Relaxed point defects in Sc5HfN4 (C2/m)

Each is one defect in a periodic cell, named by the atoms that it adds and removes. Nearby atoms may have rearranged, and its site needn't be the most stable one. Unless it was free, the lattice is the bulk crystal's, which may come from another functional.

One interstitial He atom (HeHf6N24Sc30), relaxed in r2SCAN with the lattice free:
61
Lattice="-5.4698 -4.8104 -6.3021 0 -9.6208 0 -8.4499 4.8104 6.2783" pbc="T T T"
N -5.861 -12.832 -4.716
N -5.849 -9.622 -4.705
N -5.861 -6.413 -4.716
Sc -3.67 -9.622 -4.1
Sc -3.675 -6.416 -4.108
Sc -3.675 -3.207 -4.108
N -8.414 -11.229 -3.669
N -8.414 -8.016 -3.669
N -8.416 -4.812 -3.693
Hf -6.228 -11.222 -3.156
Hf -6.228 -8.023 -3.156
Hf -6.223 -4.812 -3.16
N -4.033 -11.221 -2.617
N -4.033 -8.024 -2.617
N -4.039 -4.812 -2.647
Sc -8.777 -9.622 -2.195
Sc -8.776 -6.412 -2.202
Sc -8.776 -3.211 -2.202
N -6.595 -9.622 -1.593
N -6.598 -6.417 -1.597
N -6.598 -3.206 -1.597
Sc -4.431 -9.622 -1.164
Sc -11.4 -8.02 -1.177
Sc -4.455 -6.452 -1.196
Sc -11.399 -4.812 -1.176
Sc -4.455 -3.172 -1.196
Sc -11.4 -1.604 -1.177
He -3.25 -4.812 -0.554
Sc -0.028 -9.622 -0.01
Sc -6.961 -8.021 -0.008
Sc -0.019 -6.413 0.001
Sc -6.952 -4.812 -0.012
Sc -0.019 -3.21 0.001
Sc -6.961 -1.603 -0.008
Sc -9.501 -6.413 1.14
Sc -9.501 -3.211 1.14
Sc -9.498 -0.001 1.125
Sc -2.557 -8.014 1.161
Sc -2.546 -4.812 1.205
Sc -2.557 -1.61 1.161
N -7.336 -6.414 1.574
N -7.336 -3.209 1.574
N -7.333 -0.001 1.574
Sc -5.156 -6.415 2.199
Sc -5.156 -3.209 2.199
Sc -5.159 -0.001 2.2
N -9.903 -4.812 2.588
N -9.897 -1.604 2.572
N -9.897 1.601 2.572
Hf -7.716 -4.812 3.132
Hf -7.708 -1.606 3.127
Hf -7.708 1.603 3.127
N -5.523 -4.812 3.687
N -5.521 -1.607 3.686
N -5.521 1.604 3.686
Sc -10.23 -0.001 4.024
Sc -10.268 -6.42 4.071
Sc -10.268 -3.203 4.071
N -8.087 -3.207 4.689
N -8.082 -0.001 4.684
N -8.087 3.204 4.689

One interstitial C atom (CHf8N32Sc40), relaxed in r2SCAN with the lattice free:
81
Lattice="1.494 -6.4056 -6.2796 -1.494 -6.4056 6.2796 -13.9214 0 -0.0156" pbc="T T T"
Sc -8 -6.408 -5.174
N -5.843 -6.408 -4.739
Sc -10.63 -8.021 -4.129
Sc -3.659 -6.408 -4.128
Sc -10.63 -4.795 -4.129
N -8.407 -8.01 -3.724
N -1.447 -6.408 -3.719
N -8.407 -4.805 -3.724
Hf -6.211 -8.009 -3.177
Hf 0.738 -6.408 -3.188
Hf -6.211 -4.807 -3.177
N -10.984 -9.609 -2.653
N -10.98 -6.408 -2.681
N -10.984 -3.207 -2.653
N -4.028 -8.01 -2.643
N -4.028 -4.806 -2.643
Sc -8.778 -9.612 -2.237
Sc -1.813 -8.006 -2.232
Sc -8.763 -6.408 -2.244
Sc -1.813 -4.81 -2.232
Sc -8.778 -3.203 -2.237
N -6.585 -9.612 -1.623
N 0.362 -8.021 -1.633
N -6.587 -6.408 -1.627
N 0.362 -4.794 -1.633
N -6.585 -3.204 -1.623
Sc -11.38 -11.198 -1.218
Sc -4.419 -9.607 -1.194
Sc -11.401 -7.956 -1.154
Sc -4.42 -6.408 -1.196
Sc -11.401 -4.859 -1.154
Sc -4.419 -3.209 -1.194
Sc -11.38 -1.618 -1.218
Sc -6.957 -11.211 -0.04
Sc -0.012 -9.617 -0.042
Sc -6.968 -8.002 -0.039
Sc -13.857 -6.408 -0.037
Sc -6.968 -4.814 -0.039
Sc -0.012 -3.198 -0.042
Sc -6.957 -1.605 -0.04
C -11.7 -6.408 0.457
Sc -2.546 -11.213 1.113
Sc -9.489 -9.613 1.114
Sc -2.546 -8.009 1.119
Sc -9.568 -6.408 1.105
Sc -2.546 -4.807 1.119
Sc -9.489 -3.203 1.114
Sc -2.546 -1.603 1.113
N -0.378 -11.212 1.544
N -7.34 -9.606 1.541
N -0.402 -8.02 1.549
N -7.324 -6.408 1.541
N -0.402 -4.796 1.549
N -7.34 -3.209 1.541
N -0.378 -1.603 1.544
Sc -12.107 -7.953 2.085
Sc -12.107 -4.863 2.085
Sc -5.152 -9.609 2.153
Sc -5.142 -6.408 2.153
Sc -5.152 -3.206 2.153
N -2.935 -9.612 2.563
N -9.881 -8.021 2.581
N -2.936 -6.408 2.567
N -9.881 -4.794 2.581
N -2.935 -3.204 2.563
Hf -0.745 -9.614 3.1
Hf -7.702 -8.007 3.098
Hf -0.757 -6.408 3.106
Hf -7.702 -4.809 3.098
Hf -0.745 -3.202 3.1
N -5.519 -8.01 3.639
N -12.477 -6.408 3.642
N -5.519 -4.806 3.639
Sc -3.306 -8.011 4.052
Sc -10.254 -6.408 4.052
Sc -3.306 -4.805 4.052
N -1.115 -8.01 4.658
N -8.076 -6.408 4.657
N -1.115 -4.806 4.658
Sc -5.909 -6.408 5.087
Sc -1.498 -6.408 6.241

One interstitial O atom (Hf8N32OSc40), relaxed in r2SCAN with the lattice free:
81
Lattice="1.4984 -6.4017 -6.2702 -1.4984 -6.4017 6.2702 -13.8911 0 0.0013" pbc="T T T"
O -10.216 -6.383 -5.754
Sc -8.057 -6.383 -5.124
N 1.103 -7.984 -4.695
N -5.859 -6.383 -4.699
Sc -10.608 -7.95 -4.114
Sc -3.667 -6.383 -4.088
Sc -10.608 -4.817 -4.114
N -8.406 -7.984 -3.679
N -1.457 -6.383 -3.674
N -8.406 -4.783 -3.679
Hf 0.735 -9.588 -3.132
Hf -6.219 -7.983 -3.138
Hf 0.725 -6.383 -3.131
Hf -6.219 -4.784 -3.138
N -10.974 -9.59 -2.591
N -4.034 -7.983 -2.599
N -10.972 -6.383 -2.611
N -4.034 -4.784 -2.599
N -10.974 -3.177 -2.591
Sc -8.778 -9.581 -2.19
Sc -1.824 -7.984 -2.188
Sc -8.762 -6.383 -2.181
Sc -1.824 -4.783 -2.188
Sc -8.778 -3.186 -2.19
N 0.364 -11.186 -1.567
N -6.592 -9.583 -1.579
N 0.365 -7.983 -1.58
N -6.586 -6.383 -1.582
N 0.365 -4.784 -1.58
N -6.592 -3.184 -1.579
Sc -4.429 -9.586 -1.151
Sc -11.362 -7.993 -1.16
Sc -4.428 -6.383 -1.153
Sc -11.362 -4.774 -1.16
Sc -4.429 -3.181 -1.151
Sc -11.381 -11.219 -1.115
Sc -11.381 -1.548 -1.115
Sc -13.861 -12.785 0.009
Sc -6.982 -11.19 -0.001
Sc -0.026 -9.568 -0.001
Sc -6.966 -7.986 -0.001
Sc -0.015 -6.383 0.002
Sc -6.966 -4.781 -0.001
Sc -0.026 -3.199 -0.001
Sc -6.982 -1.577 -0.001
Sc -9.501 -6.383 1.144
Sc -2.553 -11.187 1.152
Sc -9.499 -9.57 1.156
Sc -2.558 -7.983 1.153
Sc -2.558 -4.784 1.153
Sc -9.499 -3.197 1.156
Sc -2.553 -1.58 1.152
N -0.395 -11.185 1.575
N -7.348 -9.587 1.578
N -0.396 -7.985 1.579
N -7.342 -6.383 1.577
N -0.396 -4.782 1.579
N -7.348 -3.18 1.578
Sc -5.165 -9.586 2.187
Sc -12.114 -7.988 2.199
Sc -5.164 -6.383 2.188
Sc -12.114 -4.779 2.199
Sc -5.165 -3.181 2.187
N -2.951 -9.584 2.597
N -9.904 -7.983 2.595
N -2.956 -6.383 2.597
N -9.904 -4.784 2.595
N -2.951 -3.183 2.597
Hf -0.763 -9.58 3.138
Hf -7.714 -7.983 3.136
Hf -0.77 -6.383 3.131
Hf -7.714 -4.784 3.136
N -5.528 -7.985 3.675
N -12.475 -6.383 3.683
N -5.528 -4.782 3.675
Sc -3.32 -7.981 4.087
Sc -10.255 -6.383 4.07
Sc -3.32 -4.786 4.087
N -1.134 -7.983 4.703
N -8.088 -6.383 4.691
Sc -5.929 -6.383 5.12

One interstitial F atom (FHf8N32Sc40), relaxed in r2SCAN with the lattice free:
81
Lattice="1.5012 -6.4091 -6.2796 -1.5012 -6.4091 6.2796 -13.8923 0 0.0074" pbc="T T T"
Sc -8.006 -6.433 -5.101
N 1.097 -8.025 -4.685
N -5.85 -6.423 -4.681
N 1.107 -4.816 -4.691
Sc -10.615 -8.029 -4.066
Sc -3.671 -6.423 -4.072
Sc -10.625 -4.838 -4.047
N -8.406 -8.026 -3.663
N -1.459 -6.423 -3.665
N -8.413 -4.815 -3.673
Hf -6.218 -8.027 -3.123
Hf 0.724 -6.424 -3.125
Hf -6.216 -4.825 -3.118
Hf 0.723 -3.219 -3.123
N -10.982 -9.628 -2.563
N -4.03 -8.025 -2.582
N -10.975 -6.425 -2.577
N -4.033 -4.821 -2.583
N -10.975 -3.219 -2.6
Sc -8.76 -9.628 -2.181
Sc -1.825 -8.025 -2.178
Sc -8.769 -6.423 -2.175
Sc -1.825 -4.82 -2.177
Sc -8.763 -3.219 -2.17
N 0.363 -11.224 -1.555
N -6.588 -9.628 -1.563
N 0.363 -8.032 -1.555
N -6.59 -6.423 -1.562
N 0.359 -4.82 -1.568
N -6.587 -3.219 -1.564
N 0.359 -1.617 -1.568
Sc -11.374 -11.247 -1.153
Sc -11.374 -8.008 -1.153
Sc -4.43 -9.628 -1.138
Sc -4.429 -6.424 -1.137
Sc -11.371 -4.818 -1.134
Sc -4.429 -3.219 -1.139
Sc -11.371 -1.619 -1.134
Sc -6.969 -11.232 0.014
Sc -0.081 -9.628 -0.007
Sc -6.969 -8.024 0.014
Sc -0.03 -6.41 0.014
Sc -6.97 -4.82 0.017
Sc -0.023 -3.219 0.014
Sc -6.97 -1.617 0.017
Sc -0.03 -0.027 0.014
F -11.736 -9.628 0.541
Sc -2.563 -11.231 1.172
Sc -9.469 -9.628 1.186
Sc -2.563 -8.025 1.172
Sc -9.507 -6.413 1.178
Sc -2.564 -4.82 1.17
Sc -9.51 -3.219 1.167
Sc -2.564 -1.617 1.17
N -7.349 -9.628 1.597
N -0.394 -8.031 1.589
N -7.351 -6.423 1.598
N -0.405 -4.821 1.594
N -7.349 -3.219 1.597
Sc -5.172 -9.628 2.206
Sc -12.126 -8.009 2.233
Sc -5.172 -6.424 2.208
Sc -12.116 -4.817 2.213
Sc -5.171 -3.219 2.207
N -2.962 -9.628 2.614
N -9.915 -8.032 2.606
N -2.961 -6.423 2.614
N -9.907 -4.821 2.617
N -2.962 -3.219 2.611
Hf -0.775 -3.219 3.148
Hf -7.717 -8.021 3.162
Hf -0.777 -6.422 3.155
Hf -7.719 -4.819 3.157
N -5.534 -8.025 3.696
N -12.476 -6.422 3.703
N -5.531 -4.821 3.697
Sc -3.326 -8.026 4.102
Sc -10.27 -6.424 4.105
Sc -3.326 -4.821 4.102
N -8.091 -6.423 4.718
Sc -5.931 -6.423 5.142
